Relaxed structures from a DFT study of one He atom in porous organosilicate glass (SiCOH) with two methyl groups to three Si (modelled as Si27C18O45H54)

They can include metastable forms, forms that only their symmetry keeps from distorting, and reference structures, such as a clean host or a free molecule. Many lattices were held, and may come from another functional. Learned potentials proposed many of the starting structures, and made any amorphous part.

A cell of the film with one added He (18 C, 54 H, 1 He, 45 O and 27 Si atoms), relaxed in r2SCAN+rVV10:
145
Lattice="13.1147 -0.3886 -0.0922 -0.3884 13.3201 0.3641 -0.1153 0.3827 12.5071" pbc="T T T"
O 3.111 1.034 0.178
O 9.446 12.995 0.324
C 10.529 10.342 0.363
Si 10.831 12.159 0.441
H 11.467 9.786 0.465
O 0.815 5.08 0.65
Si 2.046 11.056 0.68
H 11.439 2.932 1.015
Si 7.962 13.039 0.985
O 8.043 1.239 1.111
Si 2.252 5.656 1.14
H 9.858 10.027 1.17
O 1.685 9.615 1.288
H 7.981 4.303 1.474
Si 3.128 0.361 1.639
H 6.309 3.721 1.568
H 3.397 3.565 1.696
O 11.577 12.551 1.841
O 1.945 7.05 1.899
O 2.484 12.082 1.857
C 7.263 3.767 2.103
C 3.115 4.469 2.247
O 4.575 0.6 2.302
H 4.482 8.74 2.326
O 7.961 12.048 2.28
Si 7.867 2.077 2.49
Si 2.059 8.551 2.46
H 6.756 9.267 2.517
O 2.002 1.057 2.564
H 4.027 4.906 2.668
H 7.112 4.348 3.018
H 2.46 4.162 3.069
C 3.744 8.88 3.122
O 12.65 10.579 3.201
O 9.286 2.109 3.28
Si 11.84 11.98 3.323
Si 5.58 0.261 3.522
O 6.81 1.301 3.468
H 8.227 9.224 3.501
C 7.197 9.597 3.461
H 3.844 9.905 3.494
O 0.912 8.716 3.604
Si 7.228 11.428 3.595
O 5.722 12.058 3.705
H 3.997 8.193 3.936
Si 1.235 1.098 3.982
H 11.291 6.347 3.987
O 10.461 11.709 4.108
O 12.688 13.042 4.197
O 0.709 2.592 4.314
H 6.636 9.139 4.281
Si 0.228 9.969 4.36
Si 9.866 2.025 4.799
O 11.3 2.782 4.792
H 9.863 7.04 4.786
O 4.844 0.436 4.942
H 2.72 6.18 4.94
O 8.018 11.88 4.944
C 10.82 6.536 4.958
O 10.114 0.479 5.228
O 2.221 0.643 5.17
O 1.364 10.809 5.155
O 12.235 8.996 5.286
Si 12.806 2.755 5.386
H 10.625 5.565 5.421
Si 9.556 12.202 5.372
H 8.548 3.881 5.731
O 0.085 4.684 5.785
Si 3.585 0.246 5.946
H 3.037 4.732 5.897
H 7.737 2.324 5.976
C 8.709 2.828 5.987
C 2.682 5.768 5.954
Si 11.916 7.57 6.007
H 2.442 8.415 6.295
O 0.234 7.229 6.397
Si 0.954 5.783 6.592
H 3.374 6.33 6.586
H 3.962 9.271 6.603
Si 2.031 10.781 6.64
H 12.718 0.677 6.726
O 3.094 12.003 6.743
H 9.901 10.239 6.806
C 12.933 1.733 6.918
C 2.914 9.185 6.908
C 10.03 11.32 6.911
H 9.102 2.788 7.008
H 11.086 11.501 7.143
H 3.799 2.35 7.212
C 3.812 1.281 7.446
H 0.822 2.186 7.444
O 11.198 7.916 7.425
H 12.227 2.087 7.678
O 0.808 11.016 7.694
H 9.434 11.664 7.762
H 4.769 1.056 7.929
H 2.875 8.847 7.948
H 3.014 1.081 8.169
O 0.946 5.43 8.185
H 4.734 10.189 8.867
Si 11.549 7.962 9.013
H 4.728 7.248 9.07
O 12.496 9.237 9.341
Si 0.48 10.783 9.258
O 12.344 6.6 9.396
H 4.421 5.572 9.543
H 4.59 11.831 9.5
H 2.592 3.552 9.617
Si 0.553 6.083 9.616
H 9.433 8.966 9.732
H 9.356 7.196 9.773
C 4.672 10.778 9.786
C 4.586 6.582 9.928
O -0.107 12.153 9.891
C 9.994 8.06 9.982
O 1.847 10.371 10.003
H 3.986 2.548 10.07
O 1.774 7.01 10.136
H 5.61 10.649 10.334
C 3.148 3.132 10.461
H 5.516 6.579 10.505
O 0.253 4.866 10.624
O 1.346 0.931 10.669
Si 3.243 10.269 10.821
H 6.975 0.23 11.025
Si 3.172 7.167 10.956
H 3.558 3.959 11.051
H 10.204 8.073 11.056
O 3.394 8.734 11.33
Si 0.001 12.972 11.281
Si 2.07 2.109 11.536
O 11.653 13.034 11.703
H 10.99 2.881 11.84
H 9.952 10.448 11.916
H 6.801 11.876 11.919
O 3.146 11.254 12.122
Si 0.062 4.347 12.161
He -0.315 8.267 12.249
O 0.93 2.977 12.29
O 3.081 6.321 12.34
C 6.587 12.892 12.264
H 10.826 4.568 12.372
O 0.626 12.012 12.43
C 11.419 3.655 12.485
H 5.578 12.896 12.691

A cell of the film with one added He (18 C, 54 H, 1 He, 45 O and 27 Si atoms), relaxed in r2SCAN+rVV10:
145
Lattice="13.1147 -0.3886 -0.0922 -0.3884 13.3201 0.3641 -0.1153 0.3827 12.5071" pbc="T T T"
O 9.862 -0.24 -0.035
O 3.147 1.032 0.198
C 10.509 10.403 0.328
H 11.438 9.829 0.423
Si 10.841 12.213 0.453
O 0.895 5.132 0.573
Si 2.057 11.073 0.705
H 11.521 2.972 0.976
Si 7.987 13.083 0.984
O 8.02 1.269 1.121
Si 2.321 5.688 1.117
H 9.829 10.079 1.124
O 1.714 9.62 1.296
H 7.944 4.32 1.521
H 3.464 3.583 1.623
H 6.275 3.732 1.619
Si 3.121 0.375 1.666
O 1.998 7.055 1.917
O 2.482 12.094 1.893
O 11.569 12.561 1.872
C 7.232 3.777 2.15
C 3.152 4.459 2.203
H 6.793 9.304 2.338
O 8.018 12.085 2.273
O 4.549 0.622 2.363
H 4.495 8.77 2.425
Si 7.848 2.086 2.514
Si 2.068 8.56 2.479
O 1.969 1.081 2.553
H 4.043 4.882 2.679
H 2.471 4.109 2.986
H 7.083 4.352 3.069
He 12.905 5.005 3.102
C 3.727 8.912 3.192
O 12.65 10.58 3.213
O 9.272 2.117 3.295
C 7.208 9.586 3.31
Si 11.839 11.979 3.349
H 8.235 9.207 3.361
Si 5.591 0.232 3.534
O 6.809 1.287 3.494
Si 7.242 11.408 3.535
O 0.887 8.703 3.59
H 3.807 9.942 3.557
O 5.739 12.044 3.628
Si 1.244 1.09 3.996
H 11.028 6.387 4.04
H 3.953 8.233 4.022
H 6.623 9.09 4.09
O 10.468 11.696 4.14
O -0.424 13.428 4.313
O 0.734 2.575 4.392
Si 0.199 9.941 4.364
H 2.502 6.127 4.732
Si 9.841 1.997 4.815
O 11.301 2.699 4.812
O 8 11.792 4.922
O 4.894 0.329 4.981
H 9.69 7.043 5.004
O 2.269 0.593 5.133
C 10.664 6.546 5.059
O 10.028 0.442 5.239
O 1.328 10.755 5.193
O 12.181 8.96 5.256
Si 9.519 12.161 5.381
Si 12.785 2.667 5.458
H 10.527 5.562 5.518
H 8.557 3.88 5.741
H 2.945 4.71 5.686
C 2.58 5.741 5.754
Si 3.603 0.184 5.952
H 7.731 2.336 6.013
C 8.708 2.829 6.008
O 0.013 4.584 5.954
Si 11.854 7.559 6.022
H 3.326 6.33 6.294
O 0.157 7.174 6.345
H 2.334 8.355 6.421
Si 0.93 5.761 6.571
H 3.884 9.181 6.643
H 12.696 0.521 6.689
Si 1.99 10.742 6.679
H 9.868 10.211 6.829
O 3.07 11.949 6.767
C 12.885 1.571 6.939
C 9.977 11.294 6.932
H 9.112 2.795 7.025
C 2.845 9.138 6.985
H 3.801 2.305 7.183
H 11.024 11.492 7.188
C 3.816 1.241 7.438
H 0.761 2.019 7.496
O 11.222 7.957 7.466
H 12.152 1.872 7.695
O 0.768 11.008 7.728
H 9.355 11.632 7.767
H 4.772 1.03 7.929
H 2.833 8.846 8.04
H 3.016 1.054 8.162
O 1.098 5.536 8.176
H 4.71 10.347 8.837
H 4.722 7.267 9.017
Si 11.577 7.963 9.052
Si 0.472 10.798 9.302
O 12.399 6.604 9.386
O 12.501 9.244 9.418
H 4.433 5.603 9.543
H 4.552 11.965 9.526
H 2.686 3.526 9.61
Si 0.634 6.126 9.611
H 9.401 7.141 9.809
H 9.442 8.911 9.779
C 4.661 10.905 9.776
C 4.612 6.623 9.897
O -0.117 12.173 9.925
C 10.022 8.016 10.025
O 1.855 10.411 10.033
H 4.065 2.507 10.078
O 1.807 7.074 10.197
H 5.614 10.778 10.297
H 5.563 6.632 10.439
C 3.233 3.106 10.46
O 0.339 4.865 10.568
O 1.394 0.933 10.68
Si 3.267 10.337 10.827
H 6.998 0.247 11.023
H 3.651 3.933 11.044
Si 3.236 7.229 10.961
H 10.231 8.031 11.099
O 3.475 8.8 11.306
Si 0.023 12.997 11.309
Si 2.131 2.11 11.538
O 11.691 13.098 11.74
H 11.072 2.902 11.808
H 9.936 10.538 11.872
H 6.87 11.898 11.912
Si 0.14 4.375 12.114
O 3.16 11.299 12.146
O 1.002 3.006 12.274
H 10.898 4.593 12.321
C 6.627 12.907 12.26
C 11.498 3.686 12.443
O 3.185 6.397 12.355
O 0.633 12.028 12.459
H 5.618 12.881 12.685

A cell of the film with one added He (18 C, 54 H, 1 He, 45 O and 27 Si atoms), relaxed in r2SCAN+rVV10:
145
Lattice="13.1147 -0.3886 -0.0922 -0.3884 13.3201 0.3641 -0.1153 0.3827 12.5071" pbc="T T T"
O 9.868 -0.214 -0.035
O 3.119 1.017 0.173
C 10.445 10.402 0.331
H 11.361 9.808 0.414
Si 10.825 12.203 0.442
Si 8.382 -0.18 0.624
O 0.817 5.045 0.646
Si 2.049 11.044 0.69
H 11.461 2.868 1.037
O 8.054 1.338 1.111
Si 2.249 5.634 1.135
H 9.769 10.096 1.137
O 1.689 9.601 1.295
Si 3.117 0.356 1.64
H 6.345 3.833 1.618
H 8.025 4.399 1.593
H 3.416 3.556 1.7
O 1.932 7.03 1.886
O 2.488 12.074 1.865
O 11.576 12.536 1.853
C 7.285 3.845 2.178
C 3.119 4.457 2.248
O 4.553 0.617 2.317
H 4.494 8.665 2.321
H 6.773 9.382 2.317
O 8.015 12.158 2.29
O 1.971 1.047 2.543
Si 7.867 2.136 2.515
Si 2.063 8.527 2.456
H 4.023 4.905 2.675
H 2.463 4.144 3.067
H 7.116 4.389 3.113
C 3.755 8.838 3.11
O 12.654 10.546 3.189
O 9.278 2.134 3.318
H 8.232 9.25 3.312
C 7.207 9.639 3.287
Si 11.843 11.946 3.328
Si 5.584 0.276 3.513
O 6.794 1.338 3.457
H 3.872 9.87 3.459
Si 7.249 11.456 3.545
O 0.927 8.691 3.61
O 5.745 12.085 3.658
H 3.991 8.166 3.943
Si 1.227 1.074 3.976
H 11.26 6.284 4.013
H 6.631 9.13 4.064
O 10.469 11.661 4.115
O 0.685 2.558 4.321
O -0.422 13.388 4.301
Si 0.228 9.94 4.356
Si 9.855 1.997 4.835
H 9.843 7.006 4.803
O 4.869 0.411 4.947
O 11.288 2.752 4.856
O 8.017 11.821 4.932
H 2.719 6.147 4.956
C 10.797 6.501 4.981
O 2.241 0.629 5.144
O 10.102 0.438 5.21
O 1.352 10.788 5.159
O 12.226 8.963 5.27
Si 12.808 2.722 5.414
Si 9.551 12.159 5.368
H 10.598 5.541 5.469
H 8.535 3.818 5.831
O 0.093 4.652 5.799
Si 3.596 0.228 5.936
H 3.044 4.714 5.933
H 7.725 2.254 6.023
C 8.697 2.758 6.05
C 2.681 5.748 5.976
Si 11.909 7.544 6.005
H 2.423 8.4 6.312
O 0.227 7.203 6.387
Si 0.949 5.761 6.603
H 3.368 6.323 6.602
H 3.945 9.248 6.628
Si 2.022 10.77 6.642
O 3.094 11.985 6.733
H 12.706 0.656 6.775
H 9.925 10.211 6.815
C 12.969 1.706 6.945
C 2.894 9.17 6.926
C 10.016 11.296 6.92
H 9.091 2.681 7.068
H 3.808 2.333 7.197
H 11.059 11.513 7.177
C 3.818 1.264 7.435
H 0.88 2.124 7.42
O 11.208 7.905 7.427
H 12.315 2.094 7.735
O 0.803 11.024 7.697
H 9.387 11.621 7.755
H 4.775 1.039 7.917
H 2.846 8.838 7.967
H 3.02 1.069 8.16
O 0.927 5.425 8.199
H 4.754 10.189 8.885
He 10.126 0.692 8.975
Si 11.549 7.957 9.016
H 4.684 7.247 9.051
O 12.529 9.207 9.342
Si 0.487 10.776 9.261
O 12.309 6.581 9.42
H 4.392 5.568 9.526
H 4.636 11.822 9.547
H 2.6 3.53 9.605
Si 0.525 6.068 9.631
H 9.458 9.032 9.68
H 9.323 7.268 9.76
C 4.697 10.763 9.814
C 4.554 6.579 9.91
O -0.125 12.132 9.904
C 9.985 8.116 9.963
O 1.866 10.392 9.997
H 4.003 2.54 10.064
O 1.739 7.001 10.158
H 5.628 10.606 10.367
C 3.158 3.116 10.452
H 5.49 6.581 10.477
O 0.227 4.842 10.628
O 1.372 0.902 10.655
Si 3.251 10.263 10.83
H 6.996 0.3 11.031
H 3.559 3.948 11.042
Si 3.151 7.157 10.956
H 10.178 8.15 11.039
O 3.375 8.723 11.331
Si 0.01 12.96 11.287
Si 2.084 2.087 11.524
O 11.675 13.054 11.717
H 10.996 2.822 11.865
H 9.851 10.546 11.883
H 6.84 11.952 11.938
O 3.152 11.243 12.135
Si 0.059 4.311 12.163
O 0.936 2.947 12.273
O 3.079 6.304 12.337
C 6.619 12.97 12.276
H 10.819 4.504 12.405
O 0.63 11.999 12.437
C 11.425 3.598 12.507
H 5.612 12.968 12.709

A cell of the film with one added He (18 C, 54 H, 1 He, 45 O and 27 Si atoms), relaxed in r2SCAN+rVV10:
145
Lattice="13.1147 -0.3886 -0.0922 -0.3884 13.3201 0.3641 -0.1153 0.3827 12.5071" pbc="T T T"
O 9.848 -0.286 -0.041
C 11.531 3.223 0.018
O 3.112 1.026 0.172
C 10.499 10.362 0.342
H 11.432 9.791 0.406
Si 10.83 12.173 0.436
O 0.803 5.06 0.67
Si 2.04 11.053 0.684
Si 7.974 13.068 0.981
O 8.036 1.268 1.097
H 11.454 2.873 1.053
Si 2.241 5.646 1.146
H 9.851 10.044 1.167
O 1.671 9.613 1.29
H 8.003 4.336 1.5
Si 3.131 0.359 1.635
H 6.327 3.761 1.559
H 3.402 3.566 1.715
O 11.582 12.539 1.839
O 1.933 7.046 1.891
O 2.483 12.079 1.86
C 7.272 3.796 2.11
O 4.582 0.6 2.289
C 3.115 4.473 2.259
H 4.482 8.715 2.293
O 7.988 12.088 2.284
H 6.76 9.308 2.43
Si 7.865 2.098 2.483
Si 2.058 8.545 2.454
O 2.01 1.058 2.564
H 4.026 4.919 2.673
H 7.109 4.366 3.03
H 2.466 4.168 3.087
C 3.752 8.867 3.095
O 12.661 10.566 3.198
O 9.286 2.119 3.271
Si 11.849 11.967 3.32
H 8.23 9.226 3.412
C 7.202 9.606 3.384
Si 5.588 0.265 3.51
O 6.809 1.317 3.458
H 3.864 9.895 3.458
O 0.928 8.708 3.614
Si 7.241 11.433 3.573
O 5.738 12.067 3.687
H 4.008 8.185 3.913
Si 1.242 1.088 3.983
H 11.284 6.34 3.98
O 10.474 11.688 4.108
H 6.639 9.124 4.188
O 0.715 2.579 4.324
O -0.419 13.42 4.282
Si 0.238 9.961 4.363
Si 9.866 2.017 4.789
O 11.302 2.767 4.787
H 9.859 7.038 4.777
O 4.851 0.431 4.929
O 8.026 11.844 4.938
H 2.736 6.147 4.99
C 10.815 6.533 4.95
O 10.108 0.466 5.202
O 2.227 0.624 5.168
O 1.369 10.806 5.158
O 12.243 8.987 5.287
Si 12.804 2.735 5.392
H 10.617 5.563 5.416
Si 9.56 12.186 5.364
H 8.554 3.867 5.74
O 0.082 4.662 5.801
Si 3.597 0.236 5.939
H 7.736 2.311 5.965
C 8.71 2.811 5.985
H 3.036 4.709 5.968
C 2.678 5.745 6.007
Si 11.914 7.561 6.002
H 2.426 8.408 6.304
O 0.227 7.212 6.395
Si 0.939 5.765 6.614
H 3.357 6.315 6.646
H 3.954 9.244 6.623
Si 2.038 10.779 6.642
H 12.709 0.647 6.713
O 3.113 11.991 6.737
H 9.922 10.242 6.818
C 12.916 1.703 6.918
C 2.902 9.174 6.92
C 10.038 11.326 6.914
H 9.099 2.756 7.006
H 3.816 2.344 7.193
H 11.09 11.522 7.151
C 3.824 1.276 7.435
O 11.195 7.904 7.419
H 0.799 2.156 7.458
He 6.661 12.855 7.586
H 12.198 2.046 7.671
O 0.819 11.03 7.696
H 9.432 11.67 7.759
H 4.779 1.051 7.921
H 2.85 8.839 7.96
H 3.023 1.085 8.157
O 0.901 5.424 8.209
H 4.738 10.179 8.88
Si 11.535 7.971 9.008
H 4.693 7.249 9.067
O 12.498 9.237 9.323
Si 0.481 10.785 9.256
O 12.309 6.606 9.425
H 4.392 5.569 9.532
H 4.59 11.819 9.517
H 2.585 3.558 9.619
Si 0.515 6.081 9.639
H 9.316 7.26 9.744
H 9.432 9.026 9.678
C 4.671 10.765 9.801
C 4.556 6.577 9.922
O -0.112 12.151 9.892
C 9.969 8.112 9.954
O 1.843 10.37 10.008
H 3.983 2.553 10.059
O 1.742 7.005 10.152
H 5.606 10.636 10.354
C 3.147 3.134 10.458
H 5.489 6.574 10.495
O 0.211 4.866 10.648
O 1.352 0.929 10.659
Si 3.236 10.259 10.83
H 6.981 0.233 11.023
Si 3.148 7.157 10.961
H 10.16 8.139 11.031
H 3.558 3.958 11.05
O 3.376 8.722 11.338
Si 0.004 12.973 11.278
Si 2.073 2.105 11.531
O 11.659 13.044 11.702
H 10.992 2.83 11.88
H 9.887 10.488 11.908
H 6.832 11.884 11.921
O 3.143 11.245 12.131
Si 0.048 4.329 12.181
O 0.932 2.967 12.288
O 3.064 6.303 12.34
C 6.604 12.898 12.264
H 10.805 4.509 12.426
O 0.626 12.016 12.43
H 5.596 12.889 12.693

A cell of the film with one added He (18 C, 54 H, 1 He, 45 O and 27 Si atoms), relaxed in r2SCAN+rVV10:
145
Lattice="13.1147 -0.3886 -0.0922 -0.3884 13.3201 0.3641 -0.1153 0.3827 12.5071" pbc="T T T"
C 11.534 3.2 0.027
O 3.119 1.009 0.179
O 9.453 13.003 0.333
H 11.449 9.775 0.432
C 10.513 10.34 0.363
Si 10.831 12.154 0.448
O 0.799 5.052 0.674
Si 2.04 11.036 0.688
Si 7.971 13.035 0.999
O 8.032 1.235 1.111
H 11.459 2.85 1.063
Si 2.239 5.633 1.15
H 9.865 10.022 1.188
O 1.669 9.597 1.293
H 7.959 4.299 1.46
Si 3.134 0.34 1.642
H 6.288 3.713 1.558
H 3.397 3.551 1.717
O 11.58 12.532 1.849
O 1.934 7.032 1.899
O 2.48 12.062 1.865
C 7.242 3.766 2.093
O 4.583 0.574 2.3
C 3.112 4.458 2.261
H 4.479 8.716 2.295
O 7.995 12.058 2.306
Si 7.854 2.08 2.487
Si 2.057 8.532 2.46
H 6.768 9.276 2.481
O 2.013 1.042 2.567
H 4.024 4.903 2.674
H 7.089 4.353 3.003
H 2.463 4.155 3.089
C 3.751 8.859 3.1
O 12.653 10.553 3.203
O 9.274 2.127 3.274
Si 11.848 11.957 3.33
C 7.207 9.586 3.433
Si 5.588 0.244 3.523
O 6.806 1.298 3.473
H 8.234 9.205 3.472
H 3.858 9.884 3.47
O 0.925 8.696 3.618
Si 7.247 11.415 3.6
O 5.743 12.047 3.706
H 4.012 8.172 3.912
Si 1.242 1.081 3.984
H 11.26 6.313 4.015
O 10.474 11.685 4.122
H 6.639 9.118 4.242
O 0.71 2.573 4.312
O -0.414 13.406 4.291
Si 0.231 9.947 4.367
Si 9.863 2.024 4.788
O 11.301 2.772 4.778
H 9.845 7.027 4.818
O 4.848 0.408 4.942
H 2.75 6.141 5.012
C 10.8 6.519 4.987
O 8.03 11.839 4.963
O 10.106 0.473 5.201
O 2.227 0.632 5.176
O 1.36 10.795 5.163
O 12.236 8.973 5.289
Si 12.804 2.737 5.381
Si 9.565 12.19 5.378
H 10.602 5.555 5.465
H 8.557 3.875 5.748
O 0.09 4.662 5.787
Si 3.59 0.228 5.95
H 7.746 2.318 5.988
C 8.719 2.82 5.994
H 3.046 4.71 6.001
C 2.683 5.743 6.031
Si 11.911 7.554 6.02
He 6.469 6.682 6.206
H 2.435 8.4 6.303
O 0.226 7.206 6.407
Si 0.937 5.758 6.62
H 3.953 9.252 6.627
Si 2.025 10.767 6.648
H 12.707 0.653 6.711
H 3.353 6.319 6.674
O 3.09 11.986 6.752
C 12.917 1.709 6.91
C 2.902 9.168 6.922
H 9.935 10.262 6.851
C 10.055 11.346 6.933
H 9.121 2.771 7.011
H 3.848 2.331 7.207
H 11.111 11.541 7.155
C 3.829 1.263 7.447
H 0.801 2.162 7.447
O 11.204 7.911 7.44
H 12.202 2.058 7.664
O 0.799 11.005 7.699
H 9.461 11.702 7.781
H 4.774 1.014 7.94
H 2.852 8.829 7.961
H 3.018 1.088 8.162
O 0.883 5.402 8.211
H 4.744 10.164 8.887
Si 11.539 7.962 9.03
H 4.695 7.238 9.071
Si 0.482 10.774 9.265
O 12.304 6.589 9.437
O 12.509 9.219 9.358
H 4.396 5.558 9.534
H 4.625 11.8 9.541
H 2.584 3.543 9.629
Si 0.509 6.06 9.644
H 9.443 9.024 9.709
H 9.314 7.258 9.756
C 4.688 10.742 9.814
C 4.556 6.566 9.926
O -0.112 12.142 9.896
C 9.973 8.104 9.975
O 1.857 10.376 10.001
H 3.983 2.537 10.062
O 1.742 6.982 10.148
H 5.62 10.59 10.365
C 3.149 3.118 10.465
H 5.488 6.563 10.501
O 1.348 0.917 10.672
O 0.21 4.846 10.654
Si 3.242 10.248 10.833
H 6.971 0.176 11.043
Si 3.144 7.141 10.961
H 3.564 3.941 11.056
H 10.164 8.119 11.052
O 3.365 8.708 11.336
Si 0.002 12.96 11.286
Si 2.077 2.091 11.541
O 11.656 13.027 11.712
H 10.999 2.804 11.89
H 9.905 10.458 11.929
H 6.823 11.834 11.964
O 3.146 11.229 12.137
Si 0.05 4.313 12.189
O 0.942 2.958 12.303
O 3.06 6.291 12.342
C 6.596 12.853 12.293
H 10.804 4.483 12.434
O 0.626 11.998 12.433
H 5.59 12.85 12.725

A cell of the film with one added He (18 C, 54 H, 1 He, 45 O and 27 Si atoms), relaxed in r2SCAN+rVV10:
145
Lattice="13.1147 -0.3886 -0.0922 -0.3884 13.3201 0.3641 -0.1153 0.3827 12.5071" pbc="T T T"
O 3.124 1.019 0.171
O 9.455 13.018 0.328
H 11.453 9.792 0.421
C 10.516 10.355 0.356
Si 10.834 12.169 0.441
O 0.801 5.067 0.663
Si 2.045 11.052 0.683
H 11.464 2.858 1.041
Si 7.974 13.051 0.995
O 8.035 1.252 1.105
Si 2.24 5.649 1.143
H 9.872 10.037 1.183
O 1.673 9.612 1.285
H 7.961 4.316 1.447
Si 3.136 0.354 1.636
H 6.29 3.733 1.551
H 3.397 3.566 1.71
O 11.584 12.548 1.841
O 1.933 7.046 1.893
O 2.485 12.076 1.862
C 7.246 3.784 2.082
O 4.584 0.593 2.298
C 3.112 4.473 2.254
H 4.484 8.723 2.286
O 7.997 12.076 2.303
Si 7.857 2.099 2.48
Si 2.06 8.547 2.452
H 6.771 9.294 2.478
O 2.012 1.058 2.556
H 4.023 4.917 2.669
H 7.097 4.374 2.993
H 2.461 4.169 3.081
C 3.755 8.87 3.09
O 12.657 10.569 3.194
O 9.277 2.147 3.267
Si 11.851 11.972 3.322
C 7.206 9.605 3.431
Si 5.59 0.265 3.52
O 6.808 1.32 3.466
H 8.232 9.221 3.476
H 3.866 9.896 3.458
O 0.93 8.714 3.612
Si 7.249 11.434 3.598
O 5.745 12.068 3.705
H 4.015 8.185 3.905
Si 1.243 1.098 3.974
H 11.28 6.311 4.015
O 10.477 11.698 4.113
H 6.633 9.139 4.237
O 0.709 2.59 4.301
O -0.412 13.421 4.284
Si 0.235 9.964 4.359
Si 9.867 2.04 4.781
O 11.303 2.794 4.773
H 9.859 7.039 4.794
O 4.852 0.432 4.94
H 2.749 6.165 4.992
C 10.811 6.529 4.98
O 8.034 11.857 4.959
O 10.116 0.489 5.189
O 2.23 0.651 5.164
O 1.361 10.814 5.156
O 12.239 8.989 5.28
Si 12.807 2.755 5.372
Si 9.571 12.207 5.37
H 10.603 5.571 5.465
H 8.55 3.882 5.741
O 0.097 4.68 5.778
Si 3.591 0.249 5.943
H 7.75 2.319 5.984
C 8.719 2.829 5.987
H 3.049 4.728 5.972
C 2.688 5.762 6.009
Si 11.917 7.57 6.012
H 2.446 8.42 6.29
O 0.233 7.224 6.4
Si 0.946 5.777 6.608
H 3.961 9.277 6.615
Si 2.029 10.786 6.64
H 12.716 0.67 6.699
H 3.363 6.333 6.652
O 3.092 12.007 6.742
H 9.946 10.281 6.845
C 12.921 1.726 6.9
C 2.91 9.189 6.911
C 10.065 11.366 6.926
H 9.123 2.783 7.004
H 11.12 11.563 7.146
H 3.807 2.354 7.204
He 5.795 4.405 7.32
C 3.82 1.286 7.44
H 0.804 2.183 7.44
O 11.209 7.927 7.432
H 12.203 2.071 7.653
O 0.805 11.021 7.693
H 9.471 11.722 7.774
H 4.776 1.062 7.924
H 2.863 8.848 7.949
H 3.021 1.088 8.163
O 0.9 5.42 8.199
H 4.75 10.181 8.883
Si 11.547 7.974 9.022
H 4.699 7.246 9.066
Si 0.487 10.787 9.259
O 12.313 6.6 9.424
O 12.517 9.231 9.352
H 4.404 5.569 9.544
H 4.63 11.818 9.534
H 2.606 3.553 9.618
Si 0.521 6.076 9.632
H 9.448 9.03 9.702
H 9.326 7.264 9.756
C 4.694 10.76 9.808
C 4.563 6.581 9.926
O -0.109 12.155 9.891
C 9.982 8.113 9.97
O 1.864 10.393 9.995
H 3.999 2.544 10.061
O 1.749 7.002 10.14
H 5.625 10.61 10.361
C 3.164 3.127 10.458
H 5.494 6.586 10.501
O 0.224 4.859 10.641
O 1.353 0.932 10.663
Si 3.248 10.265 10.828
H 6.971 0.191 11.04
Si 3.149 7.16 10.957
H 10.177 8.132 11.046
H 3.577 3.95 11.052
O 3.371 8.726 11.333
Si 0.006 12.975 11.28
Si 2.086 2.104 11.532
O 11.66 13.043 11.705
H 11.009 2.816 11.865
H 9.905 10.473 11.924
H 6.827 11.85 11.96
O 3.151 11.247 12.132
Si 0.058 4.327 12.175
O 0.953 2.974 12.293
O 3.063 6.309 12.338
C 6.599 12.868 12.289
H 10.811 4.493 12.414
O 0.631 12.016 12.428
C 11.426 3.593 12.514
H 5.592 12.862 12.723
